Relaxed structures: I4/mmm Ba3In2O6(001) on Fm-3m CaSe(100)

1 cell of Ba3In2O6(001) on 1 of CaSe(100), with [100] along [011]; the film is strained by −0.1% and −0.1% in the plane and +0.2% along its normal. The learned potential PET-MAD placed the film on the substrate, for up to three pairs of terminations. DFT then relaxed up to 6 Å on each side of the interface, with the rest of the substrate held and the rest of the film rigid, and the same atoms of each slab alone.

The interface (9 Ba, 7 Ca, 6 In, 18 O and 7 Se atoms), relaxed in r2SCAN+rVV10:
47
Lattice="4.1864 0 0 0 4.1864 0 0 0 64" pbc="T T F"
Se 2.094 2.092 6.756
Ca 0.001 4.185 6.868
Ca 2.094 2.093 9.721
Se 4.185 4.186 9.763
Ca 0 0 12.7
Se 2.093 2.093 12.7
Se 0 0 15.661
Ca 2.093 2.093 15.661
Ca 0 0 18.621
Se 2.093 2.093 18.621
Ca 2.091 2.091 21.543
Se 4.184 4.184 21.605
Se 2.089 2.089 24.453
Ca 4.182 4.182 24.67
O 4.181 4.181 27.062
Ba 2.088 2.086 27.507
In 4.181 4.179 29.144
O 4.181 2.086 29.57
O 2.088 4.179 29.569
Ba 2.087 2.086 31.38
O 4.181 2.085 33.184
O 2.085 4.178 33.185
In 4.178 4.178 33.582
Ba 2.086 2.085 35.329
O 4.178 4.178 35.666
O 2.086 2.084 37.88
Ba 4.179 4.178 38.217
In 2.086 2.084 39.964
O 4.179 2.086 40.361
O 2.087 4.177 40.361
Ba 4.18 4.178 42.17
O 4.178 2.085 43.981
O 2.088 4.178 43.979
In 2.085 2.085 44.377
Ba 4.179 4.178 46.124
O 2.085 2.085 46.461
O 4.179 4.178 48.675
Ba 2.086 2.085 49.012
In 4.179 4.178 50.759
O 4.181 2.084 51.157
O 2.085 4.179 51.156
Ba 2.086 2.084 52.971
O 4.178 2.086 54.783
O 2.086 4.177 54.782
In 4.18 4.18 55.184
Ba 2.088 2.083 56.924
O 4.175 4.183 57.244

The strained slab of I4/mmm Ba3In2O6(001) alone (9 Ba, 6 In and 18 O atoms), relaxed in r2SCAN+rVV10:
33
Lattice="4.1864 0 0 0 4.1864 0 0 0 43.2" pbc="T T F"
O 4.075 0.002 6.545
Ba 2.159 2.075 6.864
In 0.005 4.174 8.597
O 4.181 2.082 8.989
O 2.09 4.175 9
Ba 2.088 2.083 10.809
O 4.179 2.082 12.614
O 2.082 4.176 12.616
In 4.176 4.176 13.012
Ba 2.083 2.082 14.759
O 4.176 4.176 15.096
O 2.083 2.082 17.31
Ba 4.176 4.175 17.647
In 2.083 2.082 19.394
O 4.176 2.084 19.791
O 2.085 4.175 19.791
Ba 4.177 4.176 21.601
O 4.175 2.083 23.411
O 2.086 4.176 23.409
In 2.082 2.082 23.807
Ba 4.176 4.176 25.554
O 2.083 2.082 25.891
O 4.176 4.175 28.105
Ba 2.083 2.082 28.442
In 4.176 4.175 30.189
O 4.178 2.082 30.587
O 2.083 4.177 30.586
Ba 2.083 2.082 32.401
O 4.175 2.083 34.213
O 2.083 4.175 34.212
In 4.177 4.177 34.614
Ba 2.086 2.08 36.354
O 4.172 4.181 36.674
